Relaxed structures: In0.9375Ga0.0625As0.9375Sb0.0625/In0.75Al0.25As0.6875Sb0.3125 on InAs(001)

Each layer is strained to the substrate's lattice, and an alloy is one quasirandom cell.

Bulk In0.75Al0.25As0.6875Sb0.3125, strained in its (001) plane (4 Al, 11 As, 12 In and 5 Sb atoms), relaxed in r2SCAN+rVV10:
32
Lattice="8.6069 0 0 0 8.6069 0 0 0 12.3019" pbc="T T T"
In 8.49 4.432 0.721
In 4.41 4.326 0.825
In 8.605 8.528 0.836
Al 4.301 8.577 0.967
As 2.234 8.577 2.313
As 6.37 8.591 2.33
Sb 2.128 4.322 2.375
As 6.47 4.319 2.417
In 6.414 2.127 3.905
In 6.397 6.476 3.923
In 2.196 2.033 3.959
In 2.207 6.564 3.98
As 8.595 2.101 5.385
As 8.599 6.493 5.363
As 4.318 2.117 5.581
As 4.306 6.479 5.562
In 0.064 4.307 6.821
Al 4.233 4.324 6.846
Al 4.32 8.571 6.934
In 8.578 8.587 6.923
As 2.248 4.331 8.304
As 2.242 8.585 8.288
Sb 6.374 4.402 8.415
As 6.359 8.479 8.363
In 2.219 2.145 9.786
In 6.397 2.018 9.856
In 2.124 6.474 9.889
Al 6.508 6.589 9.945
As 8.52 6.52 11.387
Sb 0.014 2.14 11.466
Sb 4.392 6.585 11.537
Sb 4.292 2.022 11.628

A superlattice of the two layers (5 Al, 41 As, 1 Ga, 42 In and 7 Sb atoms), relaxed in r2SCAN:
96
Lattice="8.6069 0 0 0 8.6069 0 0 0 36.7231" pbc="T T T"
In -0.001 4.299 0.748
In 4.306 4.291 0.747
In 4.328 0.023 0.803
In 8.582 0.009 0.892
As 2.188 0.004 2.346
As 2.157 4.305 2.273
As 6.451 4.302 2.279
As 6.417 0.007 2.395
In 2.192 2.183 3.836
In 2.182 6.429 3.844
In 6.416 2.196 3.857
In 6.426 6.417 3.859
As 0.006 2.159 5.292
As 0.004 6.453 5.332
As 4.299 2.256 5.441
As 4.3 6.351 5.44
In 0 0.026 6.819
In 0.002 4.282 6.823
Ga 4.301 4.303 6.865
In 4.303 8.606 6.869
As 2.233 4.281 8.263
As 6.373 4.281 8.265
As 2.13 0.021 8.362
As 6.477 0.021 8.363
In 2.084 6.423 9.794
In 6.519 6.425 9.802
In 2.166 2.183 9.883
In 6.438 2.18 9.889
As 0.002 2.192 11.404
As 4.298 2.167 11.44
As 0.003 6.411 11.401
Sb 4.297 6.446 11.447
In 0.014 -0.001 12.886
In 4.284 0.094 13.04
In 0 4.299 13.005
In 4.3 4.215 13.08
As 2.106 0.016 14.511
As 6.493 0.013 14.454
As 2.138 4.283 14.582
As 6.465 4.284 14.572
In 6.472 2.095 16.047
In 6.444 6.503 16.018
In 2.131 2.122 16.098
In 2.159 6.479 16.061
As 4.324 2.018 17.589
As 8.581 2.129 17.599
As 8.584 6.475 17.558
As 4.321 6.576 17.597
Al 4.316 0 19.049
In 4.38 4.292 18.962
In 8.51 4.312 19.057
In 8.592 8.597 19.131
As 2.285 0.01 20.488
As 6.317 8.605 20.527
Sb 2.179 4.282 20.628
As 6.407 4.295 20.621
In 6.375 2.119 22.123
In 6.377 6.476 22.103
In 2.224 6.587 22.146
In 2.236 2.006 22.209
As 8.602 6.494 23.529
As 8.589 2.094 23.573
As 4.329 2.11 23.842
As 4.302 6.483 23.765
In 0.06 4.309 25.007
Al 4.232 4.334 25.063
In 8.575 8.579 25.117
Al 4.323 8.558 25.16
As 2.242 4.332 26.506
As 2.238 8.581 26.499
Sb 6.375 4.405 26.625
As 6.363 8.475 26.58
In 2.231 2.146 27.994
In 6.392 2.017 28.074
In 2.135 6.469 28.097
Al 6.506 6.588 28.159
As 8.525 6.525 29.578
Sb 0.022 2.141 29.664
Sb 4.394 6.585 29.767
Sb 4.291 2.026 29.865
In 8.489 4.442 31.204
In 0.015 8.524 31.329
In 4.416 4.333 31.381
Al 4.294 8.575 31.511
As 6.401 8.589 32.832
Sb 2.097 4.347 32.892
As 6.51 4.331 32.939
As 2.212 8.56 32.857
In 6.481 2.122 34.404
In 6.459 6.494 34.448
In 2.129 2.052 34.459
In 2.154 6.553 34.555
As 4.318 2.133 35.941
As 8.592 2.099 35.998
As 4.334 6.483 36.009
As 8.581 6.513 36.027
